Relaxed structures from a DFT study of CH2OH adsorbed on Mo(110) precovered with 2.3 (Cp) per nm²

They can include metastable forms and reference structures, such as a clean host or a free molecule. Learned potentials proposed many of the starting structures, and made any amorphous part.

A slab (C21H23Mo100O), relaxed in rev-vdW-DF2 with the first 50 atoms held:
145
Lattice="13.6343 0 0 -4.5448 12.8545 0 0 0 22.5" pbc="T T F"
Mo 0 0 6
Mo 2.727 0 6
Mo 5.454 0 6
Mo 8.181 0 6
Mo 10.907 0 6
Mo -0.909 2.571 6
Mo 1.818 2.571 6
Mo 4.545 2.571 6
Mo 7.272 2.571 6
Mo 9.998 2.571 6
Mo -1.818 5.142 6
Mo 0.909 5.142 6
Mo 3.636 5.142 6
Mo 6.363 5.142 6
Mo 9.089 5.142 6
Mo -2.727 7.713 6
Mo 0 7.713 6
Mo 2.727 7.713 6
Mo 5.454 7.713 6
Mo 8.181 7.713 6
Mo -3.636 10.284 6
Mo -0.909 10.284 6
Mo 1.818 10.284 6
Mo 4.545 10.284 6
Mo 7.272 10.284 6
Mo 0.909 1.286 8.226
Mo 3.636 1.286 8.226
Mo 6.363 1.286 8.226
Mo 9.089 1.286 8.226
Mo 11.816 1.286 8.226
Mo 0 3.856 8.226
Mo 2.727 3.856 8.226
Mo 5.454 3.856 8.226
Mo 8.181 3.856 8.226
Mo 10.907 3.856 8.226
Mo -0.909 6.427 8.226
Mo 1.818 6.427 8.226
Mo 4.545 6.427 8.226
Mo 7.272 6.427 8.226
Mo 9.999 6.427 8.226
Mo -1.818 8.998 8.226
Mo 0.909 8.998 8.226
Mo 3.636 8.998 8.226
Mo 6.363 8.998 8.226
Mo 9.089 8.998 8.226
Mo -2.727 11.569 8.226
Mo 0 11.569 8.226
Mo 2.727 11.569 8.226
Mo 5.454 11.569 8.226
Mo 8.181 11.569 8.226
Mo 9.993 2.549 10.445
Mo 4.535 2.552 10.44
Mo 12.706 2.57 10.436
Mo 6.382 5.145 10.441
Mo 0.924 5.158 10.449
Mo 2.71 7.714 10.436
Mo 10.905 7.714 10.447
Mo 4.546 10.312 10.444
Mo 7.271 10.281 10.445
Mo 9.989 10.264 10.44
Mo -1.826 12.85 10.414
Mo 6.391 12.844 10.423
Mo 8.176 0.014 10.467
Mo 1.802 2.573 10.456
Mo 7.252 2.58 10.465
Mo -1.8 5.138 10.47
Mo 3.657 5.131 10.468
Mo 9.107 5.127 10.475
Mo -0.031 7.73 10.474
Mo 5.435 7.717 10.475
Mo 8.158 7.698 10.451
Mo -0.923 10.301 10.472
Mo 1.828 10.271 10.457
Mo -4.529 12.846 10.463
Mo 0.92 12.837 10.469
Mo 0.893 1.323 12.55
Mo 9.054 1.333 12.55
Mo 1.826 6.434 12.539
Mo 4.526 6.428 12.533
Mo 0.049 11.545 12.545
Mo 3.656 1.325 12.586
Mo 11.848 1.312 12.605
Mo 8.238 3.867 12.6
Mo -0.979 6.431 12.634
Mo 10.006 6.397 12.589
Mo 7.261 6.451 12.64
Mo 0.862 8.989 12.559
Mo 9.1 9.047 12.617
Mo 5.456 11.56 12.603
Mo 6.334 1.292 12.706
Mo 2.77 3.839 12.688
Mo 0.068 3.896 12.672
Mo 5.476 3.878 12.685
Mo -1.881 8.988 12.726
Mo 3.593 8.98 12.701
Mo 6.316 9.046 12.654
Mo -2.703 11.615 12.68
Mo 2.772 11.582 12.715
Mo 8.213 11.569 12.654
Mo 10.92 3.784 12.77
C 8.544 5.666 14.361
C -0.406 2.365 14.543
C 4.705 1.565 14.646
C 3.483 2.443 14.646
C 11.705 2.425 14.627
C 5.565 10.406 14.632
C 4.35 11.302 14.636
C 5.871 2.48 14.747
C 3.974 3.838 14.747
C -1.052 4.618 14.739
H 9.557 6.02 14.713
C 5.056 9.012 14.74
C 10.281 9.297 14.653
C 9.019 10.122 14.654
C -2.228 10.263 14.741
C 3.174 10.4 14.743
C 9.45 11.542 14.722
C 0.093 3.724 14.827
H 8.422 4.659 14.826
H 7.809 7.439 14.847
C 5.411 3.839 14.923
C 11.332 3.843 14.875
C 3.624 9.04 14.935
C -2.749 11.603 14.911
H 0.138 1.532 15.017
O 7.501 6.506 14.978
H -0.99 5.654 15.106
H 8.803 12.316 15.146
H 11.148 1.661 15.186
H 2.624 2.13 15.25
H 6.835 2.16 15.155
H 3.371 4.652 15.164
H 5.639 8.193 15.17
H -1.255 9.989 15.159
H 2.215 10.728 15.158
H 4.69 0.652 15.251
H 10.311 8.401 15.28
H 8.208 9.802 15.317
H 6.406 10.708 15.262
H 4.384 12.204 15.257
H 0.984 3.936 15.419
H 5.971 4.635 15.412
H 3.049 8.259 15.429
H -2.22 12.411 15.415
H 10.579 4.109 15.623

A slab (C21H23Mo100O), relaxed in rev-vdW-DF2 with the first 50 atoms held:
145
Lattice="13.6343 0 0 -4.5448 12.8545 0 0 0 22.5" pbc="T T F"
Mo 0 0 6
Mo 2.727 0 6
Mo 5.454 0 6
Mo 8.181 0 6
Mo 10.907 0 6
Mo -0.909 2.571 6
Mo 1.818 2.571 6
Mo 4.545 2.571 6
Mo 7.272 2.571 6
Mo 9.998 2.571 6
Mo -1.818 5.142 6
Mo 0.909 5.142 6
Mo 3.636 5.142 6
Mo 6.363 5.142 6
Mo 9.089 5.142 6
Mo -2.727 7.713 6
Mo 0 7.713 6
Mo 2.727 7.713 6
Mo 5.454 7.713 6
Mo 8.181 7.713 6
Mo -3.636 10.284 6
Mo -0.909 10.284 6
Mo 1.818 10.284 6
Mo 4.545 10.284 6
Mo 7.272 10.284 6
Mo 0.909 1.286 8.226
Mo 3.636 1.286 8.226
Mo 6.363 1.286 8.226
Mo 9.089 1.286 8.226
Mo 11.816 1.286 8.226
Mo 0 3.856 8.226
Mo 2.727 3.856 8.226
Mo 5.454 3.856 8.226
Mo 8.181 3.856 8.226
Mo 10.907 3.856 8.226
Mo -0.909 6.427 8.226
Mo 1.818 6.427 8.226
Mo 4.545 6.427 8.226
Mo 7.272 6.427 8.226
Mo 9.999 6.427 8.226
Mo -1.818 8.998 8.226
Mo 0.909 8.998 8.226
Mo 3.636 8.998 8.226
Mo 6.363 8.998 8.226
Mo 9.089 8.998 8.226
Mo -2.727 11.569 8.226
Mo 0 11.569 8.226
Mo 2.727 11.569 8.226
Mo 5.454 11.569 8.226
Mo 8.181 11.569 8.226
Mo 8.17 0.022 10.442
Mo 1.824 2.574 10.421
Mo 7.278 2.577 10.431
Mo 3.606 5.138 10.432
Mo 11.799 5.148 10.446
Mo -2.704 7.701 10.449
Mo 0.005 7.738 10.449
Mo 2.725 7.713 10.443
Mo 5.441 7.693 10.43
Mo 1.828 10.293 10.445
Mo 7.268 10.27 10.402
Mo 6.362 12.846 10.439
Mo 9.092 12.833 10.439
Mo 0.916 12.85 10.43
Mo 2.73 -0.001 10.487
Mo -0.891 2.565 10.479
Mo 4.565 2.568 10.472
Mo 10.01 2.565 10.472
Mo 0.884 5.148 10.466
Mo 6.352 5.122 10.461
Mo 9.08 5.148 10.48
Mo 8.181 7.721 10.467
Mo -3.615 10.259 10.465
Mo -0.91 10.296 10.467
Mo 4.551 10.287 10.472
Mo -0.016 3.843 12.546
Mo 2.739 3.873 12.543
Mo 9.154 8.962 12.538
Mo 5.443 11.623 12.544
Mo 9.122 1.244 12.553
Mo 3.627 1.353 12.566
Mo 10.865 3.809 12.621
Mo 5.49 3.87 12.571
Mo 8.179 3.877 12.629
Mo 9.943 6.434 12.639
Mo 4.546 6.456 12.622
Mo 0.894 8.954 12.598
Mo 8.207 11.59 12.563
Mo 11.817 1.232 12.703
Mo 0.941 1.313 12.715
Mo 6.374 1.298 12.689
Mo -0.933 6.383 12.668
Mo 1.791 6.446 12.657
Mo 7.194 6.461 12.683
Mo -1.774 8.992 12.713
Mo 3.675 8.978 12.651
Mo 6.392 9.059 12.67
Mo -2.764 11.545 12.702
Mo 0.037 11.616 12.684
Mo 2.742 11.58 12.653
C 9.712 4.275 14.484
C 4.766 0.647 14.627
C 5.732 6.749 14.638
C 4.471 7.576 14.642
C 1.019 7.848 14.637
C -0.246 8.666 14.641
C 9.239 11.783 14.621
C 8.006 12.652 14.628
H 8.64 3.981 14.726
C 0.588 6.432 14.723
C -1.366 7.706 14.746
C 6.859 7.719 14.712
C 4.902 8.995 14.715
C -3.237 12.703 14.746
C 13.027 1.194 14.764
O 9.835 5.731 14.826
C 1.593 11.623 14.768
C 0.185 12.039 14.82
C 2.436 12.827 14.795
C 6.124 1.144 14.86
C 0.827 1.2 14.946
H 3.902 1.282 14.909
C -0.842 6.372 14.912
C 6.337 9.062 14.891
H 1.232 5.637 15.116
H 4.267 9.786 15.13
H 12.41 1.987 15.198
H 10.301 3.718 15.239
H 7.822 7.481 15.174
H -2.344 7.975 15.154
H 1.918 10.685 15.225
H 9.225 10.864 15.218
H 7.141 12.326 15.215
H -2.294 12.385 15.195
H 3.451 12.826 15.194
H 5.75 5.854 15.268
H 9.02 6.008 15.287
H 3.654 7.237 15.286
H 1.844 8.19 15.271
H -0.265 9.565 15.262
H 6.37 2.055 15.404
H -1.381 5.553 15.38
H 6.864 9.861 15.409
H 1.379 1.985 15.461
H -0.522 11.556 15.5

A slab (C21H23Mo100O), relaxed in rev-vdW-DF2 with the first 50 atoms held:
145
Lattice="13.6343 0 0 -4.5448 12.8545 0 0 0 22.5" pbc="T T F"
Mo 0 0 6
Mo 2.727 0 6
Mo 5.454 0 6
Mo 8.181 0 6
Mo 10.907 0 6
Mo -0.909 2.571 6
Mo 1.818 2.571 6
Mo 4.545 2.571 6
Mo 7.272 2.571 6
Mo 9.998 2.571 6
Mo -1.818 5.142 6
Mo 0.909 5.142 6
Mo 3.636 5.142 6
Mo 6.363 5.142 6
Mo 9.089 5.142 6
Mo -2.727 7.713 6
Mo 0 7.713 6
Mo 2.727 7.713 6
Mo 5.454 7.713 6
Mo 8.181 7.713 6
Mo -3.636 10.284 6
Mo -0.909 10.284 6
Mo 1.818 10.284 6
Mo 4.545 10.284 6
Mo 7.272 10.284 6
Mo 0.909 1.286 8.226
Mo 3.636 1.286 8.226
Mo 6.363 1.286 8.226
Mo 9.089 1.286 8.226
Mo 11.816 1.286 8.226
Mo 0 3.856 8.226
Mo 2.727 3.856 8.226
Mo 5.454 3.856 8.226
Mo 8.181 3.856 8.226
Mo 10.907 3.856 8.226
Mo -0.909 6.427 8.226
Mo 1.818 6.427 8.226
Mo 4.545 6.427 8.226
Mo 7.272 6.427 8.226
Mo 9.999 6.427 8.226
Mo -1.818 8.998 8.226
Mo 0.909 8.998 8.226
Mo 3.636 8.998 8.226
Mo 6.363 8.998 8.226
Mo 9.089 8.998 8.226
Mo -2.727 11.569 8.226
Mo 0 11.569 8.226
Mo 2.727 11.569 8.226
Mo 5.454 11.569 8.226
Mo 8.181 11.569 8.226
Mo 5.462 0.003 10.443
Mo 10.914 0.013 10.417
Mo -0.89 2.58 10.439
Mo 1.824 2.569 10.446
Mo 4.54 2.556 10.442
Mo 0.936 5.138 10.428
Mo 2.695 7.706 10.419
Mo 10.904 7.704 10.427
Mo -0.899 10.297 10.45
Mo 7.27 10.302 10.443
Mo -1.835 12.851 10.439
Mo 8.163 0.008 10.478
Mo 7.257 2.579 10.457
Mo 10.009 2.555 10.457
Mo -1.804 5.146 10.453
Mo 3.662 5.139 10.475
Mo 6.378 5.149 10.459
Mo 9.102 5.133 10.462
Mo -0.017 7.719 10.469
Mo 5.451 7.713 10.479
Mo 8.158 7.716 10.492
Mo -3.622 10.261 10.452
Mo 1.823 10.294 10.454
Mo 4.556 10.291 10.458
Mo -4.541 12.848 10.482
Mo 1.78 6.398 12.535
Mo 8.206 11.503 12.542
Mo 3.649 1.327 12.588
Mo 9.059 1.324 12.554
Mo 0.014 3.804 12.617
Mo 8.246 3.857 12.588
Mo -0.93 6.386 12.558
Mo 10.023 6.376 12.609
Mo 4.541 6.488 12.581
Mo 3.566 8.95 12.563
Mo 9.056 8.999 12.566
Mo -0.01 11.518 12.587
Mo 5.394 11.529 12.608
Mo 11.792 1.22 12.682
Mo 0.886 1.29 12.671
Mo 6.345 1.288 12.694
Mo 11.003 3.81 12.691
Mo 2.767 3.856 12.658
Mo 5.469 3.886 12.674
Mo 7.281 6.411 12.655
Mo -1.853 8.934 12.693
Mo 0.867 9.003 12.675
Mo -2.674 11.551 12.678
Mo 2.788 11.607 12.679
Mo 6.409 9.055 12.799
C 8.567 5.609 14.366
C 4.837 1.565 14.629
C 3.569 2.373 14.649
C 0.1 2.687 14.644
C -1.138 3.551 14.644
C 0.088 10.468 14.646
C 4.302 10.94 14.612
C -1.187 11.28 14.619
C -0.377 1.282 14.736
C 5.95 2.538 14.734
C 11.342 2.623 14.739
C 3.985 3.792 14.737
H 9.574 5.993 14.716
C 4.536 8.551 14.706
C 3.552 9.648 14.69
C -2.299 10.306 14.742
C 5.771 10.558 14.661
H 8.472 4.593 14.822
C -0.33 9.051 14.758
C 11.822 1.268 14.915
C 5.417 3.869 14.912
H 7.755 7.368 14.855
C -1.762 8.984 14.94
C 5.886 9.108 14.908
O 7.504 6.413 14.978
H 6.928 2.265 15.14
H 3.334 4.579 15.134
H 4.279 7.578 15.145
H -3.281 10.575 15.141
H 0.236 0.48 15.16
H 4.877 0.65 15.227
H 10.381 2.92 15.169
H 0.314 8.268 15.171
H 6.483 11.212 15.174
H -1.221 12.192 15.224
H 2.745 2.016 15.275
H 0.93 3.006 15.281
H -1.128 4.457 15.257
H 2.648 9.573 15.298
H 0.913 10.832 15.268
H 3.994 11.754 15.284
H 11.268 0.487 15.433
H 5.945 4.7 15.379
H -2.292 8.16 15.412
H 6.522 8.73 15.714

A slab (C21H23Mo100O), relaxed in rev-vdW-DF2 with the first 50 atoms held:
145
Lattice="13.6343 0 0 -4.5448 12.8545 0 0 0 22.5" pbc="T T F"
Mo 0 0 6
Mo 2.727 0 6
Mo 5.454 0 6
Mo 8.181 0 6
Mo 10.907 0 6
Mo -0.909 2.571 6
Mo 1.818 2.571 6
Mo 4.545 2.571 6
Mo 7.272 2.571 6
Mo 9.998 2.571 6
Mo -1.818 5.142 6
Mo 0.909 5.142 6
Mo 3.636 5.142 6
Mo 6.363 5.142 6
Mo 9.089 5.142 6
Mo -2.727 7.713 6
Mo 0 7.713 6
Mo 2.727 7.713 6
Mo 5.454 7.713 6
Mo 8.181 7.713 6
Mo -3.636 10.284 6
Mo -0.909 10.284 6
Mo 1.818 10.284 6
Mo 4.545 10.284 6
Mo 7.272 10.284 6
Mo 0.909 1.286 8.226
Mo 3.636 1.286 8.226
Mo 6.363 1.286 8.226
Mo 9.089 1.286 8.226
Mo 11.816 1.286 8.226
Mo 0 3.856 8.226
Mo 2.727 3.856 8.226
Mo 5.454 3.856 8.226
Mo 8.181 3.856 8.226
Mo 10.907 3.856 8.226
Mo -0.909 6.427 8.226
Mo 1.818 6.427 8.226
Mo 4.545 6.427 8.226
Mo 7.272 6.427 8.226
Mo 9.999 6.427 8.226
Mo -1.818 8.998 8.226
Mo 0.909 8.998 8.226
Mo 3.636 8.998 8.226
Mo 6.363 8.998 8.226
Mo 9.089 8.998 8.226
Mo -2.727 11.569 8.226
Mo 0 11.569 8.226
Mo 2.727 11.569 8.226
Mo 5.454 11.569 8.226
Mo 8.181 11.569 8.226
Mo 10.911 0.013 10.409
Mo 4.541 2.549 10.446
Mo -0.895 2.588 10.434
Mo 1.821 2.57 10.445
Mo 0.937 5.145 10.432
Mo 6.383 5.147 10.445
Mo 2.719 7.711 10.419
Mo 10.9 7.709 10.429
Mo -3.625 10.26 10.441
Mo -0.917 10.289 10.432
Mo 4.544 10.306 10.441
Mo 7.276 10.293 10.441
Mo -1.828 12.846 10.447
Mo 8.163 0.022 10.465
Mo 7.251 2.582 10.454
Mo 10.005 2.556 10.463
Mo 3.66 5.135 10.467
Mo 9.101 5.134 10.46
Mo -1.805 5.156 10.456
Mo -0.019 7.717 10.468
Mo 5.441 7.72 10.481
Mo 8.167 7.714 10.482
Mo 1.813 10.287 10.485
Mo 0.911 12.844 10.469
Mo 9.084 12.852 10.474
Mo 9.03 1.333 12.547
Mo 1.802 6.405 12.547
Mo 4.53 6.441 12.536
Mo 8.196 11.51 12.541
Mo 3.654 1.331 12.602
Mo 0.006 3.822 12.622
Mo 8.242 3.872 12.589
Mo -0.942 6.412 12.569
Mo 7.284 6.432 12.646
Mo 10.025 6.396 12.616
Mo 0.913 8.931 12.564
Mo 9.053 9.021 12.572
Mo 5.426 11.548 12.573
Mo 11.785 1.228 12.681
Mo 0.868 1.303 12.654
Mo 6.336 1.303 12.709
Mo 2.755 3.836 12.662
Mo 10.994 3.813 12.688
Mo 5.474 3.893 12.667
Mo -1.833 8.984 12.687
Mo 3.599 8.97 12.705
Mo 6.361 9.069 12.697
Mo -0.036 11.525 12.684
Mo -2.741 11.554 12.654
Mo 2.766 11.593 12.699
C 8.567 5.644 14.37
C 4.795 1.617 14.644
C 3.54 2.45 14.639
C 0.078 2.7 14.644
C -1.168 3.549 14.645
C -0.215 9.631 14.631
C 5.622 10.441 14.624
C 4.4 11.328 14.624
C -0.382 1.289 14.722
C 5.924 2.566 14.749
C 11.322 2.607 14.734
C 3.987 3.862 14.724
H 9.585 6.012 14.712
C 3.23 10.422 14.742
H 8.451 4.644 14.85
C 5.127 9.047 14.751
C -2.429 10.304 14.795
C -0.18 11.094 14.819
C -1.587 11.51 14.764
C 11.817 1.255 14.908
C 5.419 3.908 14.912
H 7.868 7.428 14.888
H 0.649 8.997 14.913
C -1.571 9.134 14.86
C 3.692 9.065 14.936
O 7.53 6.497 14.979
H 0.24 0.488 15.136
H 3.353 4.665 15.115
H 6.899 2.279 15.155
H 10.357 2.893 15.162
H 5.717 8.244 15.201
H -3.444 10.304 15.194
H 2.289 10.75 15.189
H 6.487 10.755 15.218
H 4.425 12.238 15.233
H -1.913 12.447 15.222
H 4.806 0.717 15.263
H 2.715 2.117 15.278
H 0.902 3.024 15.285
H -1.17 4.453 15.262
H 11.277 0.461 15.421
H 5.96 4.734 15.371
H -1.82 8.219 15.395
H 3.13 8.284 15.446
H 0.527 11.579 15.499
